Relaxed structures: amorphous SiO2/HfO2 with an oxide layer of 50% Th and 50% Ti

Each slab has the added oxide between SiO2 below and HfO2 above. Learned potentials melted, quenched and relaxed it. DFT then relaxed only its middle, for up to 12 steps.

A slab (Hf24O112Si24Th4Ti4), relaxed in r2SCAN:
168
Lattice="10.5 0 0 0 10.5 0 0 0 29" pbc="T T F"
O 2.17 0.05 5.214
O 4.675 0.869 5.239
O 9.89 1.242 5.173
O 7.197 1.579 5.416
O 4.207 8.718 5.576
O 5.341 3.475 5.694
Si 3.661 10.243 5.844
Si 0.76 0.581 5.867
Si 5.706 1.906 5.959
O 4.379 6.017 5.953
O 2.787 3.875 6.056
Si 8.631 1.666 6.167
Si 4.265 4.461 6.408
Si 4.683 7.5 6.566
O 0.191 9.733 6.573
O 0.354 4.46 6.724
O 1.183 1.843 6.792
O 8.65 3.185 6.756
O 6.298 7.531 6.828
Si 1.56 3.396 7.003
O 8.454 5.859 7.13
O 8.646 0.603 7.409
Si 9.352 4.511 7.359
O 3.704 10.429 7.469
O 5.608 1.663 7.576
Si 7.62 7.162 7.715
O 8.622 8.437 7.712
Si 9.533 9.768 7.716
O 3.813 7.754 7.922
O 4.452 4.374 8.033
Si 4.726 0.668 8.499
O 2.054 3.38 8.548
O 9.582 4.357 8.956
Si 3.263 4.334 9.146
Si 2.964 7.403 9.223
O 1.598 8.232 9.225
O 10.115 9.92 9.175
O 2.67 5.835 9.263
O 7.183 6.92 9.272
O 5.514 9.964 9.262
O 3.899 1.389 9.707
Si 0.489 8.966 10.118
O 0.01 2.035 10.277
Si 9.863 3.562 10.35
O 3.921 8.008 10.426
O 3.897 3.925 10.558
Si 4.994 9.236 10.609
O 8.348 3.39 10.85
Si 6.801 6.999 10.848
O 10.071 7.894 10.858
O 5.525 6.083 11.149
O 1.067 10.044 11.152
Si 3.631 1.22 11.33
O 6.279 8.538 11.285
Si 0.648 1.095 11.44
O 0.238 4.385 11.423
O 4.237 10.227 11.639
O 2.133 1.65 11.76
O 2.325 6.515 11.856
O 8.049 6.815 11.864
Si 4.677 3.73 11.99
O 7.514 1.252 12.073
O 6.264 3.787 12.136
Si 7.607 2.907 12.178
Ti 4.044 6.544 12.243
Si 9.23 7.875 12.249
O 4.475 2.16 12.307
O 8.61 9.36 12.557
O 10.114 1.047 12.704
Si 8.617 0.452 13
O 3.957 4.787 12.998
Th 1.01 5.301 13.287
O 10.257 7.382 13.4
O 8.392 3.21 13.539
O 4.69 7.492 13.673
O 2.128 7.019 14.327
Th 6.259 9.148 14.368
O 8.042 0.471 14.51
O 1.807 10.077 14.486
O 7.686 7.5 14.641
Ti 1.113 8.425 14.861
O 3.121 1.94 14.978
O 4.425 10.229 14.988
O 9.948 4.964 15.095
O 2.247 4.607 15.294
Si 2.98 0.342 15.371
Th 8.89 2.869 15.659
Th 3.828 6.69 15.833
Hf 8.762 6.472 15.876
O 0.097 1.571 16.022
Ti 3.248 3.384 16.032
O 10.245 8.006 16.047
O 4.719 4.533 16.187
O 5.573 8.161 16.241
O 7.56 4.782 16.345
O 2.232 8.338 16.393
O 2.538 0.374 16.963
O 7.845 7.108 17.611
O 7.471 2.53 17.733
O 2.285 3.136 17.681
Hf 0.873 1.247 17.796
Hf 6.154 4.417 17.773
O 2.362 6.169 17.813
O 5 2.651 17.937
O 10.142 3.158 17.923
O 10.229 6.243 17.908
Hf 0.858 8.026 17.903
O 7.495 10.095 17.915
O 5.147 6.387 18.008
O 0.008 9.897 18.031
O 5.063 10.101 18.114
Hf 6.239 8.329 18.201
Hf 0.99 4.678 18.397
Ti 6.305 1.095 18.51
O 7.64 4.739 19.238
O 2.454 8.341 19.193
O 2.39 1.176 19.448
Hf 3.595 2.885 19.442
Hf 8.759 2.945 19.428
Hf 3.675 6.379 19.429
Hf 8.749 6.513 19.403
Hf 8.905 9.926 19.404
Hf 3.557 10.016 19.42
O 10.102 1.257 19.735
O 7.563 1.187 19.849
O 2.384 4.618 19.82
O 4.911 4.601 19.785
O 10.182 8.103 19.792
O 7.634 8.241 19.781
O 10.126 4.682 19.944
O 4.894 8.156 19.871
O 4.936 1.227 19.959
O 3.771 2.928 21.537
O 9.022 2.922 21.533
O 3.764 6.437 21.541
O 9.016 6.432 21.534
O 3.762 9.935 21.538
O 9.013 9.932 21.531
O 1.05 2.929 21.725
O 6.299 2.93 21.725
O 1.042 6.431 21.732
O 6.291 6.433 21.735
O 1.04 9.933 21.732
O 6.29 9.931 21.733
Hf 5.178 1.182 22.02
Hf 10.428 1.181 22.017
Hf 5.182 4.679 22.021
Hf 10.433 4.677 22.016
Hf 5.175 8.183 22.026
Hf 10.427 8.182 22.018
Hf 2.515 2.929 23.119
Hf 7.767 2.927 23.116
Hf 2.513 6.432 23.123
Hf 7.766 6.43 23.118
Hf 2.511 9.933 23.122
Hf 7.763 9.93 23.118
O 1.364 1.185 23.547
O 3.806 1.182 23.494
O 6.616 1.183 23.546
O 9.056 1.177 23.491
O 1.369 4.679 23.545
O 3.81 4.681 23.49
O 6.622 4.678 23.546
O 9.061 4.676 23.484
O 1.364 8.182 23.545
O 3.805 8.187 23.498
O 6.617 8.181 23.548
O 9.057 8.182 23.488

A slab (Hf24O112Si24Th4Ti4), relaxed in r2SCAN:
168
Lattice="10.5 0 0 0 10.5 0 0 0 29" pbc="T T F"
O 2.688 8.373 5.068
O 5.634 8.903 5.108
O 8.114 7.74 5.165
O 8.917 5.226 5.4
O 0.233 7.231 5.389
O 9.83 2.774 5.612
O 2.514 5.866 5.738
O 7.098 3.295 5.816
Si 9.237 6.753 5.828
Si 4.132 8.754 5.77
O 1.936 1.716 5.888
Si 1.753 7.309 5.915
Si 7.04 8.724 5.912
O 4.581 2.198 6.077
Si 8.638 3.799 6.113
O 4.945 4.82 6.058
O 7.721 10.191 6.131
Si 0.407 1.832 6.44
O 3.812 10.216 6.377
O 10.269 0.332 6.484
Si 5.612 3.394 6.482
Si 3.354 1.25 6.589
Si 3.883 5.871 6.633
O 4.424 7.41 6.658
Si 8.854 0.055 7.244
O 6.888 8.104 7.433
O 9.16 6.843 7.451
O 1.863 7.658 7.535
O 8.757 3.938 7.74
O 0.353 2.418 7.978
O 8.46 1.379 8.093
O 5.71 3.415 8.086
O 3.043 1.366 8.158
O 3.432 5.638 8.188
Si 8.254 7.881 8.305
O 9.001 9.326 8.288
Si 9.342 2.672 8.571
Si 2.546 6.866 8.813
O 1.379 6.109 9.646
Si 3.076 1.789 9.731
Si 5.419 3.412 9.661
O 3.808 3.242 9.812
O 3.347 7.845 9.801
O 7.904 7.606 9.862
O 9.543 2.88 10.152
O 1.586 1.896 10.358
O 6.007 4.762 10.359
O 6.091 2.156 10.455
O 3.944 0.795 10.707
O 1.422 9.338 10.708
O 9.924 0.398 10.792
Si 0.089 1.871 10.903
Si 1.282 5.809 11.239
Si 2.634 8.363 11.174
Si 8.032 7.684 11.482
Si 5.178 1.437 11.636
Si 0.079 9.644 11.563
O 10.275 5.549 11.664
O 2.184 4.599 11.789
O 9.511 8.391 11.816
Si 6.54 5.023 11.873
O 7.81 6.114 11.922
O 1.807 7.187 11.94
O 3.807 8.793 12.166
O 6.888 8.377 12.439
O 6.048 0.424 12.547
O 0.024 2.352 12.452
O 4.538 2.557 12.612
O 7.273 3.781 12.567
O 5.34 5.669 12.74
O 0.679 10.093 13.035
Th 9.318 4.309 13.147
Hf 4.853 7.635 13.325
O 8.753 10.494 13.354
Th 3.314 4.093 13.563
Ti 7.17 10.03 13.716
O 3.34 6.539 14.039
Ti 0.425 1.478 14.134
O 1.96 2.145 14.387
Hf 10.245 9.058 14.571
O 0.967 4.97 14.736
O 5.097 8.895 14.798
O 8.272 8.579 14.932
O 9.658 2.653 14.983
O 8.653 5.272 15.111
O 1.9 8.795 15.235
O 7.21 0.865 15.286
Hf 1.975 6.703 15.523
O 10.382 7.254 15.47
O 10.356 0.232 15.566
O 3.295 4.561 15.825
Ti 8.371 6.909 15.844
O 6.55 6.809 16.047
O 4.55 0.66 16.14
O 5.609 2.978 16.075
Si 5.95 1.398 16.193
Hf 3.626 9.374 16.199
Th 10.347 4.426 16.647
O 3.572 7.351 16.622
Hf 8.943 1.28 16.705
Ti 4.198 3.72 17.057
O 0.37 2.24 17.242
O 1.436 5.995 17.493
Hf 5.368 7.081 17.534
O 6.81 1.143 17.617
O 8.852 6.361 17.575
O 8.649 3.033 17.82
O 2.522 10.198 17.894
O 9.161 10.209 17.928
O 2.994 2.797 18.006
O 4.847 8.96 18.013
O 4.539 5.269 18.054
Hf 1.706 1.408 18.492
O 5.68 2.97 19.058
Si 6.38 1.511 19.173
O 6.455 6.515 19.177
O 10.331 4.878 19.427
Hf 1.486 6.346 19.434
Hf 8.572 6.435 19.538
O 10.445 7.783 19.532
Hf 3.769 9.794 19.598
O 10.471 1.287 19.738
Hf 9.323 3.01 19.705
Hf 9.584 9.604 19.719
O 5.39 0.431 19.752
O 7.772 1.498 20.071
Th 5.16 4.802 20.116
O 2.699 8.042 20.099
O 2.66 0.923 20.203
O 7.837 4.587 20.233
O 2.744 4.959 20.194
O 8.058 8.354 20.167
O 3.96 2.934 21.828
O 9.211 2.926 21.83
O 3.966 6.426 21.828
O 9.215 6.429 21.827
O 3.965 9.924 21.83
O 9.214 9.926 21.829
O 1.435 2.927 22.025
O 6.685 2.928 22.024
O 1.441 6.429 22.019
O 6.69 6.429 22.027
O 1.439 9.928 22.025
O 6.689 9.927 22.021
Hf 2.551 1.178 22.314
Hf 7.803 1.178 22.314
Hf 2.554 4.678 22.311
Hf 7.802 4.678 22.313
Hf 2.558 8.179 22.313
Hf 7.807 8.178 22.314
Hf 5.215 2.928 23.411
Hf 10.465 2.926 23.413
Hf 5.22 6.427 23.413
Hf 10.472 6.427 23.409
Hf 5.222 9.926 23.412
Hf 10.47 9.925 23.413
O 1.115 1.176 23.84
O 3.925 1.183 23.782
O 6.365 1.176 23.837
O 9.174 1.178 23.786
O 1.116 4.678 23.835
O 3.922 4.681 23.788
O 6.364 4.676 23.838
O 9.175 4.681 23.784
O 1.122 8.176 23.836
O 3.931 8.177 23.787
O 6.372 8.179 23.839
O 9.181 8.179 23.787

A slab (Hf24O112Si24Th4Ti4), relaxed in r2SCAN:
168
Lattice="10.5 0 0 0 10.5 0 0 0 29" pbc="T T F"
O 8.064 9.692 5.018
O 6.904 7.275 5.259
O 8.141 2.042 5.459
O 1.685 6.778 5.529
O 9.667 7.594 5.534
O 1.143 9.414 5.523
O 4.306 6.373 5.656
Si 8.178 8.204 5.723
O 1.596 1.596 5.837
O 2.412 4.269 5.897
Si 8.206 0.493 6.013
Si 0.683 7.931 6.057
O 10.346 3.455 6.212
Si 2.838 5.842 6.183
Si 5.647 7.048 6.312
Si 0.858 0.258 6.405
O 9.749 0.4 6.527
Si 1.409 3.101 6.47
Si 8.802 3.103 6.536
O 8.108 4.556 6.711
O 5.395 8.51 7.041
O 6.993 0.261 7.108
O 7.948 8.412 7.344
O 6.148 6.028 7.46
O 0.767 7.976 7.687
O 2.857 6.079 7.777
Si 6.639 9.309 7.776
O 8.52 2.298 7.933
O 1.36 10.481 7.928
Si 7.375 5.182 8.028
O 1.627 2.932 8.057
Si 0.899 9.18 8.778
O 6.852 3.969 8.962
O 8.31 6.076 9.004
Si 8.053 1.496 9.233
Si 3.023 7.032 9.168
O 2.333 8.495 9.282
O 6.122 9.317 9.315
O 8.376 10.389 9.348
O 4.128 3.166 9.412
Si 2.458 2.912 9.462
O 6.457 1.641 9.57
O 4.581 7.277 9.605
Si 5.743 3.094 9.787
O 0.072 9.423 10.094
O 2.195 1.491 10.209
O 9.097 2.158 10.284
O 1.544 3.885 10.386
O 2.46 6.17 10.392
Si 5.2 8.547 10.42
Si 8.779 6.385 10.528
O 10.346 6.015 10.617
Si 9.045 9.565 10.599
O 8.59 8.01 10.815
Si 1.265 5.335 11.028
O 4.011 9.474 11.054
O 6.028 3.5 11.348
O 7.964 5.4 11.561
Si 1.906 1.524 11.808
Si 9.331 1.754 11.824
O 6.052 8.199 11.773
O 9.018 0.111 11.876
Si 7.312 4.062 12.235
O 0.377 2.022 12.289
O 1.964 0.02 12.358
Si 3.052 9.334 12.365
O 2.936 2.504 12.542
O 2.189 7.996 12.483
O 6.124 0.46 12.649
O 8.387 2.859 12.552
O 1.278 5.268 12.653
Ti 5.917 9.362 13.242
O 6.593 4.298 13.653
O 4.063 9.616 13.665
Hf 1.128 7.045 13.848
Th 5.178 2.026 14.071
O 9.642 7.171 14.058
O 4.376 6.709 14.294
Th 1.829 3.485 14.43
O 4.15 3.954 14.461
Ti 5.401 5.39 14.726
O 2.919 1.612 14.948
O 7.295 1.676 14.891
O 6.825 9.442 14.894
O 7.068 6.591 15.14
O 1.835 5.692 15.166
O 1.962 8.259 15.249
Si 8.716 6.682 15.305
O 0.122 2.703 15.735
O 9.38 5.342 15.903
Ti 7.783 0.526 16.096
Hf 3.251 6.859 16.148
Th 2.999 10.29 16.179
O 9.615 10.491 16.231
O 5.101 1.084 16.321
O 4.521 8.505 16.34
O 4.734 5.388 16.46
O 8.714 7.86 16.462
Hf 6.466 8.171 16.535
Ti 10.28 1.68 17.157
O 8.175 1.707 17.503
O 1.507 1.296 17.607
O 1.807 4.451 17.594
Hf 10.409 5.077 17.584
O 1.551 9.33 17.642
O 7.023 9.827 17.616
Hf 10.11 8.839 17.675
O 6.192 3.475 17.992
O 6.268 6.79 18.021
O 0.554 6.941 17.96
O 3.445 6.855 18.142
Hf 5.179 1.606 18.232
O 10.127 3.163 18.435
Hf 4.862 5.048 18.519
O 3.722 0.218 18.633
O 3.873 3.012 18.637
O 8.747 5.398 18.812
O 9.81 0.019 18.886
O 8.868 8.261 19.203
Th 7.979 3.309 19.273
Hf 2.044 3.478 19.371
Hf 1.852 10.46 19.363
Hf 2.019 6.71 19.512
Hf 7.828 10.061 19.537
Hf 7.504 6.836 19.578
O 6.566 1.332 19.804
O 3.378 5.093 19.874
O 0.846 5.099 20.006
O 6.322 5.114 20.038
O 1.263 1.706 20.119
O 1.308 8.577 20.065
O 6.51 8.624 20.09
O 2.324 3.336 21.677
O 7.579 3.332 21.685
O 2.328 6.831 21.677
O 7.579 6.826 21.682
O 2.324 10.329 21.676
O 7.573 10.335 21.684
O 5.049 3.332 21.87
O 10.3 3.336 21.881
O 5.052 6.832 21.878
O 10.3 6.835 21.873
O 5.048 10.334 21.879
O 10.293 10.332 21.868
Hf 0.909 1.582 22.157
Hf 6.164 1.584 22.168
Hf 0.915 5.086 22.162
Hf 6.166 5.081 22.165
Hf 0.913 8.585 22.158
Hf 6.162 8.583 22.165
Hf 3.576 3.331 23.261
Hf 8.827 3.333 23.271
Hf 3.576 6.831 23.264
Hf 8.829 6.832 23.266
Hf 3.573 10.332 23.263
Hf 8.827 10.331 23.265
O 2.277 1.582 23.629
O 7.53 1.586 23.644
O 2.278 5.087 23.639
O 7.53 5.082 23.643
O 2.28 8.584 23.634
O 7.533 8.581 23.635
O 4.718 1.586 23.689
O 9.972 1.577 23.685
O 4.72 5.077 23.684
O 9.974 5.087 23.69
O 4.722 8.581 23.689
O 9.975 8.584 23.686

A slab (Hf24O112Si24Th4Ti4), relaxed in r2SCAN:
168
Lattice="10.5 0 0 0 10.5 0 0 0 29" pbc="T T F"
O 3.106 8.949 5.057
O 0.48 10.253 5.086
O 5.95 8.423 5.208
O 4.925 0.256 5.537
O 8.492 9.428 5.645
Si 4.584 9.181 5.735
O 8.967 1.576 5.786
Si 1.683 9.349 5.78
O 7.892 6.78 5.883
Si 9.61 0.079 5.964
Si 7.364 8.308 6.052
O 0.907 7.991 6.173
O 6.48 2.259 6.301
O 8.209 4.13 6.476
O 10.202 5.732 6.596
Si 5.309 1.259 6.742
Si 8.014 2.541 6.708
Si 8.597 5.654 6.827
O 3.987 2.076 7.11
O 2.145 10.183 7.092
Si 0.682 6.831 7.252
O 4.511 8.769 7.329
O 10.131 0.107 7.522
O 2.105 6.207 7.623
O 7.072 8.589 7.636
O 5.833 0.377 8.004
Si 1.116 0.447 8.085
O 1.533 2.036 8.07
O 8.243 2.182 8.28
Si 3.064 2.583 8.308
Si 5.747 9.278 8.274
O 3.358 4.165 8.376
O 8.265 6.064 8.377
O 0.012 7.313 8.656
Si 2.675 5.5 8.943
Si 9.154 6.89 9.426
O 1.201 10.332 9.525
O 3.993 6.26 9.609
O 3.664 2.097 9.761
O 8.142 8.063 9.83
O 5.609 8.846 9.804
Si 7.854 2.075 9.887
O 6.28 2.413 10.008
O 1.673 5.578 10.213
O 8.11 0.602 10.57
Si 6.737 8.005 10.604
Si 4.863 2.573 10.771
O 9.497 6.143 10.786
O 8.713 3.056 10.867
Si 4.705 5.789 11.008
O 6.155 6.555 11.02
O 4.768 4.176 11.139
Si 1.009 9.939 11.056
O 1.948 8.62 11.222
O 9.979 9.469 11.378
Ti 2.028 6.848 11.553
O 1.361 0.797 11.844
O 7.217 8.982 11.815
Si 8.524 10.074 11.759
O 4.794 1.604 12.068
O 3.721 6.377 12.203
Si 9.672 6.186 12.397
Si 8.922 3.215 12.499
O 0.71 6.632 12.709
O 9.647 4.634 12.839
O 9.979 2.085 13.038
Si 1.011 1.56 13.242
O 8.577 6.99 13.229
O 8.459 10.305 13.347
Si 4.582 0.747 13.428
O 7.59 3.326 13.368
O 3.243 10.313 13.415
O 2.06 2.686 13.671
O 6.025 7.274 13.81
Ti 7.007 8.744 13.818
O 5.737 10.146 13.821
O 0.903 0.307 14.352
O 1.974 8.237 14.449
Si 2.246 9.83 14.643
O 4.663 4.648 14.667
O 4.538 1.656 14.773
Th 7.666 5.205 14.781
Ti 3.107 3.725 14.934
Th 4.108 6.801 15.028
O 2.214 5.378 15.117
O 7.761 8.717 15.461
Th 9.126 0.313 15.653
O 9.783 5.66 15.69
Hf 0.795 7.011 15.922
Ti 5.088 0.323 16.097
O 9.94 2.237 16.136
O 2.897 10.16 16.066
O 5.041 8.864 16.195
O 6.787 0.536 16.319
O 10.358 8.834 16.289
O 7.342 3.796 16.391
O 6.372 6.433 16.391
O 3.087 3.151 16.617
O 2.79 7.415 16.775
Hf 6.722 8.154 17.169
Th 9.982 3.792 17.655
O 4.556 0.259 17.916
O 0.462 6.957 17.901
Hf 3.363 8.975 17.917
O 8.933 0.006 17.951
Hf 6.667 4.228 18.19
O 4.77 5.268 18.159
O 8.395 5.352 18.184
O 1.538 4.667 18.312
Hf 10.164 8.866 18.436
O 1.505 9.834 18.393
Hf 3.351 3.793 18.479
O 8.196 8.017 18.57
O 5.288 8.097 18.672
O 5.286 2.845 18.868
O 8.011 2.835 18.905
O 0.019 2.086 19.159
O 2.927 7.545 19.459
Hf 8.578 1.088 19.616
O 2.937 2.201 19.6
Hf 4.857 1.08 19.723
Hf 1.339 6.248 19.671
Hf 1.457 0.834 19.765
Hf 8.63 6.436 19.812
Hf 4.701 6.504 19.753
O 6.712 0.277 20.115
O 6.641 5.515 20.105
O 10.298 7.643 20.108
O 3.19 5.097 20.247
O 10.135 5.065 20.21
O 3.309 10.27 20.235
O 10.146 10.279 20.242
O 1.429 1.059 21.863
O 4.93 1.058 21.866
O 8.431 1.06 21.866
O 1.431 6.311 21.872
O 4.931 6.306 21.869
O 8.434 6.311 21.869
O 1.434 3.783 22.061
O 4.933 3.78 22.063
O 8.434 3.783 22.066
O 1.434 9.031 22.064
O 4.934 9.03 22.061
O 8.432 9.031 22.063
Hf 3.184 10.144 22.346
Hf 6.684 10.146 22.349
Hf 10.182 10.146 22.347
Hf 3.184 4.897 22.351
Hf 6.683 4.895 22.351
Hf 10.183 4.898 22.354
Hf 1.433 2.308 23.449
Hf 4.932 2.308 23.452
Hf 8.433 2.308 23.452
Hf 1.432 7.561 23.456
Hf 4.933 7.559 23.453
Hf 8.432 7.56 23.453
O 3.182 1.012 23.817
O 6.683 1.012 23.823
O 10.182 1.013 23.819
O 3.184 6.263 23.825
O 6.683 6.263 23.822
O 10.182 6.265 23.827
O 3.183 3.454 23.877
O 6.681 3.454 23.878
O 10.185 3.453 23.876
O 3.184 8.705 23.877
O 6.681 8.705 23.877
O 10.182 8.707 23.876

A slab (Hf24O112Si24Th4Ti4), relaxed in r2SCAN:
168
Lattice="10.5 0 0 0 10.5 0 0 0 29" pbc="T T F"
O 5.563 3.87 5.008
O 8.309 4.967 5.022
O 2.836 3.386 5.242
O 0.028 6.51 5.281
O 0.514 9.245 5.397
O 0.252 3.848 5.505
O 1.137 1.319 5.699
Si 7.028 4.199 5.709
Si 9.777 5.136 5.744
O 6.629 0.207 5.902
O 9.182 0.542 5.921
O 7.637 2.713 5.918
Si 4.324 3.213 5.884
O 4.456 1.588 6.012
Si 1.472 2.885 5.978
Si 0.607 7.782 6.111
O 4.326 9.26 6.061
Si 0.201 0.11 6.232
Si 7.81 1.194 6.417
O 2.194 7.564 6.429
Si 5.103 0.162 6.454
O 6.644 5.121 7.005
Si 3.623 8.075 7
O 4.559 6.758 7.214
O 4.365 4.037 7.306
O 9.522 5.233 7.331
O 10.154 7.907 7.435
O 1.792 2.909 7.57
Si 5.218 5.362 7.773
O 0.399 10.289 7.854
O 7.838 1.337 8.019
O 5.194 0.178 8.062
O 3.38 8.829 8.426
Si 10.381 8.952 8.667
Si 9.448 4.804 8.916
O 5.817 2.756 9.082
Si 7.373 2.279 9.225
Si 1.708 3.295 9.155
Si 4.307 9.918 9.202
O 8.408 3.53 9.251
O 0.492 4.361 9.309
O 5.345 5.295 9.356
O 1.117 8.554 9.624
O 3.223 3.745 9.674
O 9.159 9.17 9.727
O 8.809 5.969 9.795
O 3.457 0.59 9.889
Si 4.831 3.798 9.869
O 1.397 2.067 10.176
O 5.026 9.086 10.396
O 7.387 1.379 10.57
Si 2.489 1.206 11.028
Si 1.481 8.817 11.164
Si 9.063 8.886 11.342
O 5.416 3.834 11.365
Th 7.326 5.747 11.531
O 2.8 7.962 11.457
Si 4.452 8.11 11.608
O 5.274 6.759 11.666
O 1.676 10.396 11.667
O 7.966 7.864 11.803
O 0.067 8.539 11.966
Si 7.595 1.002 12.114
O 8.767 10.343 12.137
O 3.316 1.963 12.171
O 9.077 4.604 12.409
O 6.249 0.582 12.921
O 7.98 2.34 12.923
O 4.557 8.879 13.026
O 0.064 2.308 13.127
Th 5.095 2.839 13.33
Si 9.311 3.305 13.32
O 6.537 4.671 13.729
Th 0.074 0.26 13.955
Hf 5.245 9.967 14.42
O 8.635 6.598 14.719
O 4.456 1.226 14.849
O 0.86 6.454 14.835
O 9.162 3.686 14.908
O 10.149 8.827 14.944
O 3.968 3.747 15.138
O 8.804 0.743 15.164
O 1.984 0.27 15.271
Hf 7.681 4.948 15.267
Si 9.986 7.259 15.254
O 6.596 9.156 15.728
O 4.036 8.953 15.815
Ti 3.09 2.187 16.069
O 6.283 6.165 16.207
O 1.4 2.646 16.288
O 3.873 6.293 16.371
O 6.491 3.573 16.471
Hf 1.901 6.342 16.483
Ti 4.947 4.68 16.57
Ti 5.354 7.735 16.576
Hf 7.823 0.091 16.715
Ti 2.601 9.898 16.685
O 10.068 7.105 16.911
O 3.48 0.822 17.331
O 1.943 8.078 17.385
O 3.669 3.495 17.486
O 6.232 0.555 17.807
O 8.568 1.777 17.922
O 1.508 5.114 17.982
O 1.157 10.289 17.976
Th 0.067 3.119 18.125
O 8.89 9.611 18.074
O 8.645 4.483 18.172
O 5.354 7.882 18.28
Hf 0.083 8.534 18.308
O 5.48 4.89 18.429
Hf 6.955 3.185 18.633
Si 3.606 3.159 19.086
O 2.232 2.317 19.211
O 4.963 2.371 19.388
O 0.066 6.99 19.617
Hf 5.519 0.373 19.678
Hf 1.715 0.469 19.812
Hf 8.729 0.48 19.764
O 10.416 1.623 19.814
Hf 8.794 5.723 19.819
Hf 5.42 6.347 19.786
O 7.316 6.976 19.807
Hf 1.819 5.893 19.871
O 3.46 6.943 19.907
O 7.197 1.741 20.062
O 3.586 10.143 20.111
O 3.401 4.357 20.167
O 0.102 4.453 20.22
O 0.104 9.599 20.212
O 7.193 4.391 20.283
O 7.072 9.723 20.274
O 1.826 0.361 21.888
O 5.331 0.359 21.887
O 8.83 0.363 21.888
O 1.835 5.612 21.901
O 5.334 5.611 21.901
O 8.837 5.616 21.907
O 1.83 3.085 22.092
O 5.333 3.084 22.09
O 8.833 3.088 22.096
O 1.835 8.332 22.085
O 5.333 8.33 22.085
O 8.834 8.334 22.093
Hf 0.083 4.202 22.389
Hf 3.583 4.2 22.381
Hf 7.083 4.202 22.386
Hf 0.085 9.45 22.369
Hf 3.584 9.448 22.367
Hf 7.082 9.447 22.371
Hf 1.83 1.61 23.476
Hf 5.331 1.61 23.474
Hf 8.83 1.61 23.477
Hf 1.837 6.865 23.483
Hf 5.334 6.863 23.484
Hf 8.836 6.867 23.489
O 0.078 0.315 23.844
O 3.581 0.317 23.839
O 7.08 0.315 23.844
O 0.081 2.756 23.91
O 3.581 2.757 23.905
O 7.08 2.757 23.908
O 0.091 5.569 23.864
O 3.586 5.568 23.856
O 7.084 5.568 23.861
O 0.088 8.013 23.903
O 3.585 8.013 23.904
O 7.082 8.011 23.905
